Relaxed structures: amorphous SiO2/HfO2 with an oxide layer of 50% Ba and 50% Cs

Each slab has the added oxide between SiO2 below and HfO2 above. Learned potentials melted, quenched and relaxed it. DFT then relaxed only its middle, for up to 12 steps.

A slab (Ba4Cs4Hf24O102Si24), relaxed in r2SCAN:
158
Lattice="10.5 0 0 0 10.5 0 0 0 30" pbc="T T F"
O 4.412 6.795 5.202
O 7.144 5.593 5.303
O 6.762 8.245 5.341
O 9.366 8.758 5.35
O 7.743 0.365 5.535
O 1.712 7.989 5.532
O 1.966 5.513 5.737
Si 6.051 6.814 5.716
O 9.973 4.476 5.784
Si 2.872 6.86 5.922
Si 7.913 9.271 5.93
O 7.751 3.126 6.08
Si 8.308 4.665 6.106
O 5.55 1.588 6.211
Si 0.274 8.526 6.169
Si 7.18 1.645 6.41
Si 0.908 4.649 6.643
O 0.64 10.018 6.661
O 3.124 0.401 6.762
O 1.903 3.441 7.166
Si 4.538 0.977 7.329
O 5.881 6.712 7.328
O 10.245 7.582 7.369
O 8.402 5.485 7.504
O 3.268 7.054 7.5
Si 1.796 0.036 7.632
O 7.734 9.245 7.579
O 4.245 4.676 7.704
O 7.498 1.3 7.988
O 0.429 5.288 8.076
Si 4.544 6.226 8.086
Si 3.195 3.532 8.178
Si 9.655 6.299 8.154
O 5.365 10.351 8.179
O 4.045 2.17 8.287
O 1.057 1.199 8.526
Si 6.973 10.341 8.537
O 2.264 9.379 8.677
O 4.723 6.503 9.617
O 2.442 3.3 9.653
O 9.416 6.822 9.653
Si 1.495 1.963 9.924
O 7.192 10.045 10.071
O 0.194 9.19 10.257
Si 1.797 9.587 10.252
O 2.189 0.641 10.654
Si 9.87 7.881 10.785
O 0.295 2.484 10.864
Si 5.517 6.463 11.048
O 6.75 5.508 11.153
O 5.889 8.066 11.355
O 2.412 8.652 11.445
Si 7.114 9.091 11.385
O 8.533 8.343 11.554
Cs 5.532 2.963 11.699
O 0.301 7.155 11.909
O 4.282 5.986 11.983
O 8.737 1.476 12.155
Si 10.185 2.229 12.37
Si 1.56 7.897 12.65
O 6.928 10.101 12.631
O 0.7 1.073 13.02
Si 7.947 0.672 13.357
O 10.115 3.428 13.408
O 2.428 6.876 13.516
Cs 8.17 5.753 13.555
Si 3.882 5.977 13.564
O 0.954 9.019 13.683
Cs 4.324 9.551 13.967
O 3.605 4.473 14.057
O 9.13 10.27 14.104
Si 0.281 10.458 14.129
O 7.145 1.627 14.316
O 4.959 6.762 14.432
Ba 1.72 3.316 15.072
O 0.663 0.413 15.605
Ba 8.643 2.339 16.325
O 5.166 9.446 16.514
Cs 4.929 1.95 16.559
Ba 5.101 5.831 16.818
Ba 9.81 9.003 17.013
O 2.632 4.126 17.214
O 7.483 0.162 17.34
O 7.188 4.075 17.269
O 7.303 7.948 17.368
Si 6.44 9.355 17.409
O 8.756 2.284 18.96
O 8.755 5.882 19.045
O 3.57 6.083 19.021
O 3.509 2.158 19.085
O 1.007 2.291 19.09
Hf 2.3 4.075 19.133
O 1.041 5.903 19.144
O 0.891 9.288 19.061
O 6.122 9.418 19.07
O 6.236 2.283 19.218
O 6.224 5.866 19.206
O 3.399 9.344 19.198
Hf 7.476 4.101 19.258
O 8.682 9.308 19.252
Hf 7.57 0.655 19.513
Hf 7.584 7.483 19.505
Hf 2.313 0.586 19.588
Hf 2.318 7.593 19.61
Hf 10.151 2.397 20.612
Hf 10.147 5.772 20.625
Hf 4.859 2.364 20.675
O 3.732 4.114 20.652
Hf 4.855 5.835 20.687
Hf 10.11 9.323 20.712
Hf 4.84 9.351 20.724
O 8.977 4.064 20.758
O 9.034 0.642 20.914
O 9.034 7.533 20.95
O 3.726 0.586 21.032
O 1.032 0.549 21.121
O 6.269 0.52 21.125
O 0.998 4.073 21.064
O 6.222 4.097 21.096
O 1.029 7.627 21.147
O 3.725 7.6 21.053
O 6.266 7.658 21.095
O 5.11 2.341 22.809
O 10.364 2.34 22.785
O 5.109 5.84 22.808
O 10.362 5.838 22.785
O 5.109 9.34 22.809
O 10.362 9.339 22.785
O 2.392 2.333 22.994
O 7.637 2.342 22.992
O 2.391 5.835 22.991
O 7.636 5.84 22.993
O 2.392 9.335 22.994
O 7.634 9.341 22.995
Hf 1.277 0.584 23.273
Hf 6.521 0.591 23.29
Hf 1.277 4.084 23.27
Hf 6.521 4.09 23.291
Hf 1.276 7.585 23.27
Hf 6.521 7.589 23.29
Hf 3.857 2.334 24.392
Hf 9.114 2.339 24.372
Hf 3.856 5.834 24.39
Hf 9.114 5.838 24.372
Hf 3.857 9.334 24.392
Hf 9.113 9.339 24.372
O 10.405 0.589 24.74
O 10.407 4.086 24.741
O 10.406 7.59 24.739
O 2.709 0.584 24.813
O 5.152 0.588 24.764
O 7.966 0.592 24.807
O 2.709 4.084 24.808
O 5.152 4.088 24.766
O 7.967 4.091 24.808
O 2.709 7.584 24.808
O 5.152 7.586 24.765
O 7.967 7.589 24.807

A slab (Ba4Cs4Hf24O102Si24), relaxed in r2SCAN:
158
Lattice="10.5 0 0 0 10.5 0 0 0 30" pbc="T T F"
O 4.008 6.889 5.208
O 0.987 2.714 5.346
O 1.86 5.415 5.334
O 1.375 8.033 5.392
O 0.278 0.039 5.539
O 5.607 4.732 5.578
O 6.736 7.254 5.593
O 9.162 8.438 5.746
Si 2.464 6.873 5.805
O 5.872 1.86 5.929
Si 5.41 6.345 5.902
Si 0.933 4.253 5.968
Si 0.179 8.973 6.045
O 9.908 4.815 6.073
Si 1.073 1.298 6.198
O 6.916 9.828 6.192
O 2.594 0.757 6.419
Si 6.163 3.413 6.396
O 7.766 3.491 6.414
Si 7.649 8.38 6.384
Si 6.219 0.589 6.926
Si 8.824 4.387 7.214
O 2.664 7.051 7.425
O 1.383 4.031 7.497
O 5.21 6.527 7.501
O 4.829 0.07 7.622
O 0.377 8.959 7.644
O 0.527 1.597 7.728
Si 3.307 0.58 7.874
O 5.564 3.476 7.896
O 8.032 5.595 7.894
O 7.292 1.156 8.038
O 7.77 8.082 7.994
Si 3.836 6.4 8.352
O 3.392 2.081 8.496
Si 0.557 3.048 8.476
O 9.531 3.603 8.454
O 3.46 4.846 8.475
Si 4.21 3.451 8.76
O 2.446 10.055 8.836
Si 7.926 6.807 8.939
Si 1.108 9.135 9.059
Si 7.328 1.36 9.66
O 7.206 3.018 9.737
O 4.15 7.054 9.777
O 1.563 7.769 9.792
O 6.719 6.459 9.922
O 9.182 7.21 9.871
O 0.995 3.066 10.022
O 10.392 9.653 10.048
O 6.415 0.15 10.264
O 4.623 3.48 10.343
Si 5.423 6.899 10.773
Si 9.521 8.485 10.833
O 8.457 1.497 10.934
O 0.896 5.54 10.976
Si 8.014 3.102 11.166
Si 0.553 4.007 11.296
Si 1.372 7.075 11.268
O 5.684 8.346 11.43
O 9.403 3.877 11.524
O 8.212 9.115 11.507
Si 6.664 9.689 11.615
Si 5.185 4.032 11.766
O 5.209 5.673 11.81
O 0.04 7.856 11.942
O 6.755 3.557 12.13
O 2.572 7.253 12.255
O 1.385 3.53 12.579
O 4.168 3.542 12.905
Ba 3.592 9.643 13.015
O 6.247 10.351 12.965
Cs 10.221 0.701 13.401
Si 2.695 3.047 13.552
O 2.659 1.467 13.65
Ba 1.825 6.477 14.665
O 2.548 3.898 14.908
O 2.869 8.628 15.048
Cs 5.37 1.196 15.633
O 10.045 1.49 16.057
Cs 5.035 5.044 16.14
Cs 9.085 7.794 16.412
Ba 1.32 3.073 17.141
O 7.624 10.111 17.145
O 7.472 2.835 17.153
O 1.892 6.368 17.194
Hf 8.664 1.279 17.364
Ba 2.655 9.215 17.408
O 4.81 2.563 18.236
O 4.843 10.424 18.252
O 2.307 1.146 18.523
O 7.839 7.952 18.839
O 0.128 4.702 18.905
O 7.831 4.976 18.858
O 5.235 7.962 18.943
O 0.162 8.076 18.867
O 9.975 1.241 18.954
Hf 6.626 3.257 18.975
O 5.27 4.945 19.008
Hf 1.19 6.372 19.035
Hf 6.62 9.674 18.951
O 7.156 1.212 19.25
Hf 4.221 1.289 19.6
Hf 6.611 6.465 19.563
O 2.908 6.393 20.085
Hf 1.295 1.128 20.244
O 2.777 2.864 20.336
O 2.797 9.953 20.341
Hf 9.267 4.733 20.425
Hf 9.32 8.187 20.417
Hf 3.966 4.513 20.531
O 8.064 9.79 20.538
Hf 8.778 1.212 20.63
O 8.037 3.117 20.584
Hf 4.02 8.356 20.566
O 5.336 2.944 20.822
O 5.388 9.859 20.848
O 0.133 6.423 20.941
O 8.136 6.469 20.886
O 0.081 2.668 20.984
O 0.079 10.112 20.962
O 5.275 6.452 21.073
O 4.149 1.165 22.605
O 9.4 1.168 22.593
O 4.149 4.664 22.605
O 9.403 4.67 22.59
O 4.145 8.172 22.605
O 9.399 8.179 22.59
O 1.431 1.169 22.796
O 6.677 1.166 22.799
O 1.431 4.666 22.792
O 6.677 4.669 22.791
O 1.428 8.171 22.798
O 6.675 8.169 22.792
Hf 0.316 2.917 23.075
Hf 5.564 2.917 23.085
Hf 0.318 6.418 23.074
Hf 5.563 6.418 23.085
Hf 0.315 9.921 23.078
Hf 5.561 9.918 23.088
Hf 2.901 1.166 24.191
Hf 8.155 1.167 24.181
Hf 2.9 4.664 24.189
Hf 8.153 4.669 24.175
Hf 2.899 8.167 24.191
Hf 8.152 8.169 24.177
O 9.448 2.919 24.546
O 9.45 6.421 24.543
O 1.753 2.918 24.612
O 4.197 2.913 24.561
O 7.008 2.921 24.606
O 1.755 6.415 24.607
O 4.198 6.416 24.561
O 7.009 6.42 24.605
O 1.753 9.919 24.612
O 4.197 9.917 24.566
O 7.007 9.916 24.61
O 9.448 9.921 24.554

A slab (Ba4Cs4Hf24O102Si24), relaxed in r2SCAN:
158
Lattice="10.5 0 0 0 10.5 0 0 0 30" pbc="T T F"
O 7.545 0.778 5.196
O 10.329 0.141 5.312
O 1.851 8.677 5.423
O 4.796 1.503 5.539
O 2.401 5.958 5.641
O 2.276 0.732 5.689
O 6.737 3.185 5.707
Si 8.825 0.057 5.924
O 4.416 7.71 5.925
O 8.548 8.969 5.919
Si 6.364 1.635 5.952
Si 1.202 10.078 6.017
O 6.147 5.694 6.119
Si 2.773 7.508 6.077
O 2.776 3.269 6.199
Si 3.366 1.736 6.306
Si 2.027 4.667 6.609
O 0.393 4.509 6.655
Si 6.69 4.343 6.82
O 9.346 6.672 6.86
Si 5.548 6.995 6.881
Si 8.456 7.984 7.185
O 8.212 4.478 7.363
O 6.854 7.806 7.393
O 8.913 0.657 7.456
O 6.475 1.238 7.535
Si 9.656 5.201 7.471
O 0.888 9.844 7.607
O 2.497 7.604 7.676
O 3.584 1.217 7.822
O 5.593 3.934 7.962
O 2.55 5.073 8.097
O 4.798 6.534 8.241
Si 7.773 1.135 8.518
O 9.142 8.653 8.489
Si 3.217 6.475 8.587
Si 0.05 9.358 8.909
O 10.115 5.268 9.018
Si 3.754 1.229 9.414
O 7.404 2.568 9.356
Si 5.942 3.417 9.485
O 7.57 0.062 9.726
O 4.731 2.422 9.799
O 0.901 8.279 9.809
O 10.249 0.078 9.941
O 4.535 10.405 10.016
O 3.331 6.471 10.17
Cs 7.02 7.18 10.339
O 2.436 1.335 10.357
O 5.449 4.668 10.505
Si 9.77 4.943 10.615
O 8.233 4.732 10.838
O 0.354 3.841 11.148
Si 4.009 5.27 11.085
O 2.911 4.124 11.172
Si 7.33 0.304 11.323
O 10.26 6.345 11.319
Si 0.585 7.695 11.326
Si 5.009 0.143 11.562
Si 10.143 10.34 11.566
O 6.151 1.385 11.688
O 6.271 9.576 11.846
O 9.956 8.765 11.878
Si 2.309 1.152 11.997
O 8.733 0.51 12.056
Si 1.601 3.937 12.191
O 1.909 7.624 12.236
O 1 0.264 12.261
O 3.707 0.382 12.463
O 4.152 6.071 12.505
O 2.076 2.503 12.809
O 1.782 5.193 13.202
Si 2.694 6.558 13.248
Cs 7.431 3.596 13.401
O 10.321 3.73 13.661
Cs 8.109 7.528 13.933
O 2.911 7.072 14.706
O 1.053 1.101 15.157
O 9.023 1.189 15.264
Hf 10.273 2.846 15.323
O 10.176 8.565 15.311
O 4.121 1.213 15.701
Ba 6.625 0.52 16.002
Cs 4.199 4.595 16.007
Ba 0.482 6.251 16.131
Hf 10.332 10.273 16.136
O 6.586 8.349 16.179
O 9.016 4.187 16.266
O 1.484 3.424 16.384
Hf 2.441 1.583 16.525
Ba 3.806 8.657 16.739
O 6.473 2.625 17.395
O 1.62 10.274 17.356
O 9.145 10.451 17.721
O 6.611 5.581 17.774
Hf 7.167 7.549 17.845
Hf 7.863 3.861 17.93
O 2.226 6.797 17.861
O 9.157 7.063 17.997
O 5.457 0.213 18.233
O 2.59 1.809 18.506
O 9.213 2.61 18.742
O 5.464 7.762 18.857
O 4.373 3.915 19.065
Hf 5.466 2.243 19.217
O 7.715 9.008 19.435
Hf 2.091 0.138 19.51
Hf 9.009 0.784 19.465
Ba 1.472 3.805 19.55
O 3.376 9.053 19.496
O 6.808 3.731 19.722
Hf 5.63 5.459 19.706
Hf 2.162 7.402 19.68
O 0.574 8.9 19.664
Hf 9.358 7.736 19.846
Hf 5.571 9.616 19.803
O 7.099 1.018 20.179
O 0.408 1.098 20.212
O 0.402 6.365 20.231
O 7.48 6.458 20.232
O 4.083 0.922 20.289
O 3.773 6.293 20.285
O 2.119 4.941 21.874
O 5.62 4.94 21.871
O 9.122 4.942 21.869
O 2.112 10.192 21.866
O 5.621 10.19 21.866
O 9.131 10.192 21.866
O 2.119 2.219 22.061
O 5.62 2.216 22.062
O 9.122 2.219 22.058
O 2.117 7.466 22.062
O 5.618 7.465 22.063
O 9.119 7.468 22.058
Hf 3.867 1.105 22.35
Hf 7.372 1.103 22.348
Hf 0.37 1.1 22.352
Hf 0.367 6.35 22.354
Hf 3.866 6.351 22.356
Hf 7.369 6.352 22.353
Hf 5.619 8.938 23.45
Hf 9.121 8.938 23.449
Hf 2.119 3.685 23.456
Hf 5.62 3.687 23.453
Hf 9.122 3.686 23.452
Hf 2.116 8.939 23.451
O 0.365 4.978 23.828
O 3.869 4.981 23.829
O 7.371 4.98 23.824
O 0.37 10.229 23.829
O 3.865 10.231 23.818
O 7.372 10.23 23.818
O 0.369 2.535 23.879
O 3.869 2.539 23.877
O 7.371 2.538 23.876
O 0.366 7.786 23.878
O 3.868 7.792 23.878
O 7.369 7.79 23.877

A slab (Ba4Cs4Hf24O102Si24), relaxed in r2SCAN:
158
Lattice="10.5 0 0 0 10.5 0 0 0 30" pbc="T T F"
O 3.939 5.173 5.229
O 6.318 6.711 5.206
O 8.316 8.392 5.385
O 9.181 1.003 5.526
O 1.421 1.264 5.46
O 1.202 4.577 5.525
O 3.978 0.631 5.661
O 8.992 4.563 5.723
O 10.44 6.802 5.732
O 5.67 9.144 5.693
O 0.269 9.429 5.661
O 6.534 1.057 5.885
Si 5.37 5.598 5.898
Si 0.126 0.5 6.044
Si 6.825 8.054 5.968
O 6.305 4.277 6.054
Si 2.709 4.539 6.117
Si 9.786 8.22 6.091
Si 10.389 5.257 6.205
Si 5.329 0.082 6.335
Si 2.78 1.459 6.329
O 3.137 3.019 6.414
Si 7.97 1.132 6.608
Si 7.769 4.099 6.713
O 8.038 2.604 7.243
O 4.993 6.322 7.299
O 2.613 5.385 7.501
O 7.034 8.044 7.596
O 0.086 0.824 7.656
O 9.595 8.329 7.707
O 8.042 10.459 7.72
O 2.591 0.856 7.83
O 10.423 5.112 7.84
O 5.168 0.045 7.958
O 7.86 4.992 8.062
Si 3.793 6.082 8.342
Si 8.206 8.943 8.285
Si 1.27 0.757 8.757
Si 9.235 4.966 8.932
O 3.314 7.517 8.923
Si 5.843 10.157 9.43
O 4.178 5.135 9.606
O 9.411 3.57 9.657
O 7.32 9.309 9.662
O 0.906 9.972 9.659
O 1.527 1.945 9.842
O 9.199 6.158 10.066
O 4.63 9.408 10.196
O 6.123 1.021 10.263
Si 3.648 8.148 10.376
Ba 8.832 1.734 10.85
O 3.951 2.19 11.224
Si 4.319 5.465 11.197
O 2.287 8.429 11.194
Si 1.248 9.648 11.233
Si 2.353 1.904 11.267
O 4.417 7.089 11.299
Si 5.421 1.551 11.704
Si 9.432 5.785 11.656
O 5.736 5.04 11.77
O 0.432 5.21 11.812
O 2.063 0.408 11.851
O 10.353 9.432 11.984
O 6.594 2.684 12.068
O 8.34 4.639 12.1
O 3.054 5.004 12.066
O 1.549 2.884 12.238
O 9.247 7.124 12.546
Si 6.838 4.233 12.652
Si 1.601 4.469 12.668
O 5.329 0.485 12.833
Cs 6.328 8.229 13.299
Si 9.933 8.449 13.317
O 0.768 8.113 14.114
O 6.718 4.398 14.195
O 1.506 4.633 14.216
O 8.845 9.138 14.243
Cs 3.195 0.46 14.855
Cs 7.646 1.364 15.004
Ba 2.626 6.756 14.972
O 4.822 7.686 15.81
O 4.497 2.704 16.241
Ba 5.718 4.909 16.519
Ba 9.771 7.802 16.657
O 5.684 10.392 16.835
Cs 1.534 3.313 17.04
O 1.608 6.891 17.245
Hf 5.453 8.504 17.399
O 6.95 2.793 17.527
O 6.957 7.204 17.629
Hf 5.182 1.643 17.669
O 3.291 1.341 18.364
O 9.837 2.265 18.504
O 4.113 5.35 18.708
O 3.968 8.212 18.723
O 9.194 5.249 18.855
Hf 8.218 3.338 18.962
Hf 2.434 6.54 18.993
O 9.018 8.232 18.97
O 1.508 4.842 19.435
Hf 7.747 6.664 19.457
O 6.744 4.721 19.613
O 5.362 1.821 19.779
O 0.653 10.216 19.839
O 6.221 9.611 19.863
O 7.912 1.711 20.06
Hf 10.162 1.418 20.319
Hf 3.196 1.637 20.284
O 0.982 7.176 20.287
O 1.392 2.298 20.496
Hf 4.954 5.096 20.485
Hf 10.461 5.189 20.542
Hf 10.155 8.695 20.522
O 6.11 6.974 20.56
Hf 4.726 8.492 20.592
Hf 6.517 0.767 20.91
O 9.328 3.5 20.976
O 3.649 6.725 21.025
O 3.877 3.431 21.088
O 9.026 6.737 21.102
O 3.81 10.306 21.094
O 8.87 10.252 21.175
O 5.086 1.537 22.72
O 10.335 1.536 22.717
O 5.086 5.042 22.719
O 10.336 5.046 22.715
O 5.086 8.543 22.719
O 10.337 8.543 22.716
O 2.558 1.546 22.913
O 7.808 1.547 22.913
O 2.559 5.046 22.914
O 7.807 5.046 22.911
O 2.558 8.545 22.912
O 7.81 8.544 22.912
Hf 3.673 3.296 23.206
Hf 8.921 3.297 23.202
Hf 3.674 6.797 23.203
Hf 8.924 6.796 23.2
Hf 3.674 10.296 23.202
Hf 8.924 10.296 23.2
Hf 1.088 1.543 24.302
Hf 6.338 1.543 24.303
Hf 1.087 5.045 24.301
Hf 6.338 5.045 24.304
Hf 1.088 8.544 24.301
Hf 6.34 8.544 24.303
O 2.236 3.295 24.729
O 5.045 3.295 24.677
O 7.486 3.297 24.729
O 10.295 3.297 24.671
O 2.236 6.795 24.727
O 5.045 6.799 24.675
O 7.487 6.793 24.727
O 10.294 6.797 24.673
O 2.235 10.295 24.726
O 5.046 10.296 24.675
O 7.486 10.294 24.726
O 10.294 10.295 24.673

A slab (Ba4Cs4Hf24O102Si24), relaxed in r2SCAN:
158
Lattice="10.5 0 0 0 10.5 0 0 0 30" pbc="T T F"
O 1.486 5.811 5.119
O 1.448 0.438 5.413
O 2.027 2.975 5.375
O 0.643 8.482 5.476
O 9.312 0.175 5.794
O 3.98 1.221 5.79
Si 1.259 4.335 5.832
O 10.128 4.132 5.872
O 6.756 0.891 5.956
Si 1.515 7.2 6.028
O 5.111 9.277 6.037
Si 0.287 9.986 6.035
Si 2.407 1.551 6.109
O 3.102 7.544 6.242
Si 5.26 0.381 6.361
Si 8.188 0.898 6.768
Si 4.492 8.036 6.92
O 7.865 5.227 7.049
O 8.543 2.497 7.095
Si 9.067 4.085 7.127
O 5.612 6.841 7.116
O 1.867 4.511 7.336
O 0.76 6.857 7.434
O 2.063 1.444 7.739
O 0.387 9.993 7.658
Cs 4.705 3.632 7.818
Si 6.961 6.324 7.914
O 5.217 0.581 7.962
O 8.077 10.421 8.113
Si 0.943 5.465 8.256
O 7.754 7.709 8.347
O 10.018 4.666 8.378
O 4.125 8.691 8.377
Si 0.948 0.635 8.659
O 10.282 1.738 8.97
Si 7.765 9.146 9.121
Si 4.861 9.972 9.07
O 6.565 5.454 9.206
O 1.648 5.856 9.65
O 8.071 3.254 9.676
O 6.267 9.431 9.671
O 1.449 0.054 10.037
O 3.968 0.044 10.249
Si 9.32 2.302 10.187
Si 6.89 4.238 10.328
O 8.748 8.836 10.341
O 5.499 3.541 10.594
O 2.678 8.294 10.619
O 8.706 1.045 10.966
Si 1.819 6.947 10.963
Si 2.62 9.897 11.004
O 10.311 3.14 11.164
O 0.342 7.55 11.271
O 7.559 4.98 11.578
Ba 3.048 3.698 11.72
Si 9.49 8.31 11.702
O 2.509 6.07 12.069
Si 8.697 0.529 12.547
O 8.664 7.144 12.494
O 2.573 10.303 12.505
O 9.688 9.668 12.569
Cs 5.448 8.521 12.697
Si 10.312 3.165 12.829
Si 8.319 5.582 12.866
O 7.268 0.239 13.086
O 9.568 4.59 13.202
O 9.46 1.823 13.317
O 1.293 3.088 13.355
O 7.291 5.528 14.087
Cs 6.25 2.469 14.408
Cs 1.415 6.974 14.876
Ba 1.55 0.676 14.963
O 6.051 7.592 15.186
Si 7.124 6.48 15.464
O 8.632 6.958 15.823
O 0.075 9.518 16.328
O 2.779 9.625 16.428
O 4.335 4.069 16.637
O 6.631 5.451 16.639
O 1.965 2.828 16.69
Ba 5.133 9.129 17.016
O 2.015 5.471 17.132
O 6.702 2.846 17.229
Hf 9.285 8.313 17.155
Si 2.788 4.035 17.307
Si 5.827 4.19 17.29
O 7.725 9.441 17.433
Ba 9.863 2.437 17.532
Hf 1.704 9.465 18.062
O 0.623 7.673 18.158
O 0.62 0.609 18.407
O 5.717 4.549 18.874
O 3.158 7.886 18.922
O 5.791 0.691 19.008
O 3.013 4.256 18.956
O 8.357 4.348 18.991
O 8.634 7.581 19.026
Hf 1.94 6.252 19.06
O 6.011 7.783 19.067
O 2.916 0.359 19.18
O 8.295 0.984 19.17
Hf 7.003 2.434 19.404
Hf 7.13 6.111 19.522
Hf 7.277 9.736 19.458
O 0.27 2.756 20.017
O 0.326 5.953 20.24
Hf 1.237 0.972 20.31
O 0.604 9.409 20.359
Hf 4.38 0.661 20.571
O 5.37 2.595 20.637
Hf 9.574 4.208 20.638
Hf 4.343 4.346 20.588
Hf 4.471 7.883 20.619
Hf 9.878 7.894 20.658
O 5.672 9.526 20.831
O 3.037 6.037 20.911
O 5.59 5.975 20.86
O 8.372 9.231 21.049
O 2.828 2.184 21.074
O 8.105 2.841 21.077
O 8.339 6.02 21.097
O 3.2 9.447 21.188
O 4.257 0.724 22.72
O 9.504 0.733 22.708
O 4.261 4.226 22.718
O 9.506 4.231 22.712
O 4.261 7.718 22.723
O 9.508 7.728 22.713
O 1.73 0.719 22.904
O 6.976 0.734 22.912
O 1.73 4.218 22.906
O 6.979 4.236 22.917
O 1.734 7.718 22.911
O 6.979 7.731 22.915
Hf 2.847 2.47 23.197
Hf 8.092 2.483 23.197
Hf 2.849 5.967 23.201
Hf 8.094 5.982 23.201
Hf 2.847 9.47 23.202
Hf 8.091 9.483 23.195
Hf 0.257 0.721 24.292
Hf 5.508 0.729 24.306
Hf 0.258 4.219 24.295
Hf 5.508 4.229 24.308
Hf 0.259 7.719 24.297
Hf 5.51 7.726 24.31
O 1.406 2.467 24.719
O 4.214 2.478 24.675
O 6.657 2.48 24.728
O 9.464 2.479 24.668
O 1.403 5.966 24.72
O 4.211 5.97 24.683
O 6.656 5.982 24.733
O 9.462 5.977 24.674
O 1.402 9.469 24.72
O 4.211 9.476 24.681
O 6.654 9.48 24.725
O 9.461 9.482 24.666

A slab (Ba4Cs4Hf24O102Si24), relaxed in r2SCAN:
158
Lattice="10.5 0 0 0 10.5 0 0 0 30" pbc="T T F"
O 1.109 0.936 5.14
O 3.78 10.468 5.062
O 6.567 9.819 5.321
O 9.047 0.356 5.351
O 8.426 7.992 5.479
Si 2.573 0.771 5.821
Si 8.095 9.594 5.853
Si 10.237 1.318 5.975
O 10.096 2.97 5.986
O 6.473 6.124 5.977
Si 5.128 10.182 5.986
O 3.135 2.263 6.16
O 8.878 5.301 6.224
Si 7.968 6.648 6.335
O 5.051 3.951 6.505
O 5.435 1.147 6.668
Si 9.962 4.317 6.948
O 4.681 8.892 6.871
Si 4.541 2.48 6.956
Si 5.628 5.337 7.128
O 0.673 5.413 7.227
O 2.347 10.496 7.257
O 10.433 0.871 7.53
O 8.275 9.634 7.465
O 2.32 7.533 7.646
O 4.578 6.407 7.736
O 7.896 7.128 7.904
Si 3.906 7.888 7.885
Si 0.96 6.769 8.121
O 10.276 7.886 8.109
O 6.603 4.826 8.327
Si 1.273 0.52 8.361
O 9.624 3.639 8.395
Si 8.754 8.41 8.417
O 4.354 2.448 8.562
O 1.818 1.951 8.918
O 7.595 2.354 8.953
O 4.052 8.598 9.324
Si 6.733 3.666 9.468
Si 8.995 2.911 9.62
O 1.046 6.184 9.597
O 0.878 10.015 9.562
Si 3.11 2.575 9.696
O 8.896 8.92 9.935
O 5.625 0.175 10.139
O 2.978 4.109 10.171
O 8.122 4.182 10.368
O 5.823 2.972 10.623
Si 4.771 9.325 10.573
Si 10.338 9.346 10.632
O 9.856 2.212 10.749
O 3.253 1.649 10.993
Si 6.111 1.389 11.12
O 4.677 5.864 11.108
Si 0.779 6.476 11.147
O 7.328 6.35 11.306
O 0.522 8.071 11.348
O 5.783 8.288 11.257
O 7.657 1.214 11.509
Si 3.366 4.947 11.568
O 9.921 5.708 11.597
O 3.7 9.763 11.703
Si 8.383 5.217 11.757
O 9.927 10.361 11.798
O 2.103 5.989 11.901
Si 5.825 6.758 11.871
Si 9.224 1.318 12.034
Si 3.624 0.806 12.347
O 5.268 1.224 12.505
O 3.642 4.054 12.816
O 8.055 4.454 13.066
O 5.758 6.717 13.444
O 9.304 1.69 13.542
Cs 7.341 9.497 13.6
O 2.906 0.8 13.716
Ba 5.748 3.679 14.012
Cs 3.77 8.562 14.725
Cs 8.225 6.443 15.294
Ba 9.272 1.781 16.126
O 6.583 4.569 16.19
O 6.569 8.773 16.192
O 6.768 1.534 16.481
Cs 2.61 1.555 16.619
Hf 6.572 10.183 17.443
Hf 6.433 3.283 17.585
O 4.407 3.369 17.667
O 4.552 10.262 17.721
O 8.725 10.3 17.826
O 8.522 3.311 18.075
Ba 4.791 6.899 18.414
Ba 9.815 7.036 18.923
O 5.973 4.657 19.239
O 0.822 9.063 19.214
O 6.226 9.093 19.243
O 0.483 1.669 19.281
O 5.915 1.734 19.342
O 0.304 4.799 19.406
O 3.264 1.601 19.488
Hf 9.803 10.393 19.549
Hf 4.213 3.451 19.684
O 3.18 5.255 19.654
Hf 9.621 3.174 19.757
Hf 4.426 10.373 19.754
O 3.504 8.532 19.858
O 7.766 6.677 20.177
O 8.649 1.339 20.376
O 8.797 9.011 20.55
Hf 1.637 4.995 20.921
Hf 1.823 1.614 20.992
O 8.092 3.691 20.988
Hf 6.762 5.2 21.005
Hf 6.988 8.477 20.982
Hf 1.837 8.813 20.951
Hf 6.903 1.839 21.061
O 2.848 3.35 21.256
O 0.928 6.93 21.284
O 3.02 10.482 21.34
O 0.474 10.447 21.444
O 5.894 10.442 21.418
O 0.365 3.31 21.495
O 5.538 3.414 21.473
O 5.648 6.909 21.515
O 1.619 1.662 23.133
O 6.872 1.663 23.138
O 1.622 5.159 23.131
O 6.871 5.164 23.139
O 1.621 8.66 23.133
O 6.875 8.659 23.137
O 4.346 1.665 23.335
O 9.592 1.664 23.326
O 4.345 5.166 23.333
O 9.594 5.166 23.326
O 4.344 8.667 23.334
O 9.596 8.664 23.327
Hf 0.209 3.414 23.612
Hf 5.461 3.417 23.623
Hf 0.21 6.915 23.613
Hf 5.458 6.917 23.625
Hf 0.209 10.415 23.614
Hf 5.46 10.415 23.626
Hf 2.873 1.664 24.719
Hf 8.126 1.662 24.72
Hf 2.872 5.162 24.719
Hf 8.128 5.165 24.72
Hf 2.871 8.663 24.72
Hf 8.128 8.661 24.72
O 1.579 3.415 25.087
O 4.021 3.415 25.147
O 6.833 3.417 25.096
O 9.274 3.414 25.139
O 1.579 6.914 25.088
O 4.019 6.915 25.148
O 6.832 6.919 25.095
O 9.276 6.913 25.143
O 1.58 10.414 25.088
O 4.02 10.415 25.15
O 6.834 10.413 25.095
O 9.275 10.413 25.142
